Relaxed point defects in CdBe4Po4Te (I-4)

Each is one defect in a periodic cell, named by the atoms that it adds and removes. Nearby atoms may have rearranged, and its site needn't be the most stable one. Unless it was free, the lattice is the bulk crystal's, which may come from another functional.

One interstitial H atom (Be20Cd5HPo20Te5, charge +1), loosely relaxed in HSE06:
51
Lattice="0 9.4532 0 -9.4532 0 0 -4.7266 4.7266 15.0468" pbc="T T T"
Be -3.792 1.791 0.05
Be -5.585 7.674 0.042
H -8.932 0.969 0.857
Po -2.624 3.669 1.317
Po -6.753 5.805 1.323
Te -4.689 9.458 1.51
Po -1.05 7.324 1.746
Po -8.241 2.287 1.843
Cd -4.671 4.747 3.029
Be -2.922 8.561 2.989
Be -10.41 2.991 3.103
Be -8.472 6.524 3.058
Be -6.394 10.341 3.056
Po -2.033 10.516 4.335
Po -7.349 8.41 4.351
Te -9.421 4.756 4.53
Po -5.73 2.673 4.721
Po -3.637 6.826 4.7
Be -7.638 3.826 6
Be -11.219 5.666 6.001
Be -5.606 7.681 6.069
Cd -9.422 9.465 6.051
Be -3.755 11.246 6.073
Po -2.624 3.689 7.338
Po -6.767 5.797 7.335
Te -4.696 9.468 7.524
Po -10.473 7.378 7.713
Po -8.361 11.547 7.705
Be -10.342 2.953 9.048
Cd -4.703 4.726 9.022
Be -2.911 8.541 8.973
Be -6.479 10.388 8.989
Be -8.495 6.525 9.058
Po -7.342 8.417 10.341
Po -11.492 10.507 10.314
Te -9.439 4.74 10.51
Po -3.64 6.809 10.691
Po -5.754 12.111 10.717
Be -7.668 3.815 11.964
Be -11.212 5.682 11.97
Be -5.589 7.693 12.038
Cd -9.426 9.465 12.013
Be -13.213 11.229 12.026
Po -6.841 5.831 13.294
Po -12.001 13.102 13.302
Te -4.697 9.471 13.529
Po -10.475 7.384 13.722
Po -8.361 11.536 13.712
Cd -4.961 13.67 14.626
Be -12.325 8.624 14.938
Be -6.491 10.359 15.01

One interstitial H atom (Be20Cd5HPo20Te5, atomic moments summing to 0.6 μB), relaxed in HSE06:
51
Lattice="0 9.4532 0 -9.4532 0 0 -4.7266 4.7266 15.0468" pbc="T T T"
Be -3.804 1.775 0.032
Be -5.632 7.652 0.022
Po -2.639 3.667 1.287
Po -6.793 5.768 1.32
Te -4.727 9.434 1.497
Po -8.382 2.065 1.665
Po -1.052 7.372 1.667
Be -10.369 2.932 3.007
Cd -4.701 4.705 2.998
Be -8.548 6.513 3.03
Be -2.924 8.567 2.965
Be -6.515 10.333 2.968
Po -7.395 8.38 4.322
Po -2.054 10.534 4.266
Te -9.495 4.743 4.471
Po -5.826 2.634 4.666
Po -3.673 6.799 4.665
Be -7.751 3.818 5.914
Be -11.266 5.647 5.981
Be -5.681 7.588 6.026
Cd -9.515 9.438 5.984
Be -4.55 11.536 6.76
Po -2.624 3.648 7.336
Po -6.788 5.711 7.329
H -5.52 2.685 7.639
Te -4.704 9.248 7.553
Po -8.448 11.543 7.632
Po -10.462 7.34 7.71
Be -6.1 11.086 8.449
Be -2.875 8.507 9.019
Be -10.373 2.941 9.077
Cd -4.657 4.792 9.085
Be -8.482 6.497 9.101
Po -7.338 8.387 10.323
Po -11.497 10.491 10.346
Te -9.446 4.711 10.536
Po -5.755 12.124 10.731
Po -3.622 6.836 10.775
Be -7.672 3.8 11.988
Be -11.211 5.631 12.022
Cd -9.395 9.384 11.996
Be -5.666 7.668 12.06
Be -13.238 11.221 12.054
Po -6.811 5.761 13.351
Po -12.096 13.109 13.358
Te -4.726 9.448 13.533
Po -10.503 7.371 13.745
Po -8.403 11.505 13.702
Be -12.397 8.544 14.998
Be -6.512 10.378 14.988
Cd -4.729 14.17 15.03

One interstitial H atom (Be20Cd5HPo20Te5, charge -1), relaxed in HSE06:
51
Lattice="0 9.4532 0 -9.4532 0 0 -4.7266 4.7266 15.0468" pbc="T T T"
Be -3.805 1.762 0.036
Be -5.625 7.643 0.027
Cd -9.453 9.437 0.003
Po -2.632 3.645 1.296
Po -6.78 5.758 1.316
Te -4.709 9.424 1.5
Po -8.366 2.064 1.66
Po -1.048 7.351 1.663
Be -10.354 2.858 3.018
Cd -4.685 4.699 3.016
Be -8.539 6.498 3.022
Be -2.872 8.587 2.97
Be -6.504 10.33 2.963
Po -7.4 8.381 4.326
Po -2.148 10.574 4.299
Te -9.507 4.733 4.464
Po -5.863 2.653 4.672
Po -3.661 6.811 4.671
Be -7.768 3.823 5.918
Cd -9.556 9.465 5.928
Be -11.254 5.653 5.983
Be -5.67 7.596 6.024
Be -4.534 11.555 6.738
Po -6.802 5.729 7.334
Po -2.626 3.676 7.365
Te -4.695 9.278 7.54
H -5.511 2.697 7.627
Po -8.453 11.545 7.625
Po -10.457 7.362 7.708
Be -6.095 11.094 8.432
Be -2.878 8.511 9.012
Be -10.36 2.937 9.084
Cd -4.661 4.811 9.08
Be -8.485 6.511 9.128
Po -7.328 8.416 10.283
Po -11.495 10.491 10.354
Te -9.446 4.703 10.544
Po -5.753 12.137 10.726
Po -3.634 6.85 10.783
Be -7.67 3.795 12.006
Be -11.225 5.622 12.02
Cd -9.377 9.347 11.983
Be -5.718 7.662 12.052
Be -3.795 11.218 12.055
Po -6.799 5.754 13.369
Po -12.1 13.103 13.365
Te -4.729 9.436 13.529
Po -10.497 7.356 13.733
Po -8.401 11.485 13.698
Be -12.386 8.526 14.994
Be -6.508 10.357 14.994
